Relaxed structures: P4/nmm CaHBr(001) on Fd-3m Ge(100)

1 cell of CaHBr(001) on 1 of Ge(100), with [010] along [011]; the film is strained by +4.2% and +4.2% in the plane and −8.4% along its normal. The learned potential PET-MAD placed the film on the substrate, for up to three pairs of terminations. DFT then relaxed up to 6 Å on each side of the interface, with the rest of the substrate held and the rest of the film rigid, and the same atoms of each slab alone.

The interface (6 Br, 6 Ca, 16 Ge and 8 H atoms), relaxed in r2SCAN+rVV10:
36
Lattice="4.0008 0 0 0 4.0008 0 0 0 57.6" pbc="T T F"
H 1.194 2.016 6.885
H 2.812 2.007 6.89
Ge 0.005 2.009 7.83
Ge 0.003 0.008 9.207
Ge 2.004 0.005 10.616
Ge 2.001 2.005 12.037
Ge 0 2 13.454
Ge 0 0 14.868
Ge 2 0 16.283
Ge 2 2 17.697
Ge 0 2 19.112
Ge 0 0 20.526
Ge 2 0 21.941
Ge 2 2 23.355
Ge 3.994 2 24.78
Ge 3.938 4 26.207
Ge 1.929 3.998 27.633
Ge 2.295 1.998 29.002
Br 0.348 3.997 31.352
Ca 2.309 1.996 32.565
H 0.3 1.996 33.802
H 2.303 3.997 33.8
Ca 0.294 3.996 35.036
Br 2.288 1.996 36.242
Br 0.289 3.998 38.609
Ca 2.289 1.998 39.806
H 0.29 1.996 41.034
H 2.286 4 41.034
Ca 0.288 3.997 42.263
Br 2.288 1.996 43.46
Br 0.289 3.998 45.827
Ca 2.284 2.001 47.019
H 2.283 0.003 48.254
H 0.286 2.003 48.253
Ca 0.285 0.004 49.483
Br 2.283 2.006 50.762

The strained slab of P4/nmm CaHBr(001) alone (6 Br, 6 Ca and 6 H atoms), relaxed in r2SCAN+rVV10:
18
Lattice="4.0008 0 0 0 4.0008 0 0 0 33.6" pbc="T T F"
Br 0.131 0.003 7.072
Ca 2.135 1.996 8.35
H 0.133 1.998 9.58
H 2.135 3.996 9.579
Ca 0.135 3.994 10.815
Br 2.135 1.989 12.008
Br 0.136 3.99 14.375
Ca 2.136 1.991 15.572
H 0.138 1.988 16.801
H 2.133 3.993 16.801
Ca 0.135 3.99 18.029
Br 2.135 1.989 19.226
Br 0.136 3.99 21.593
Ca 2.131 1.994 22.785
H 0.133 1.995 24.02
H 2.131 3.996 24.02
Ca 0.132 3.997 25.249
Br 2.13 1.999 26.528
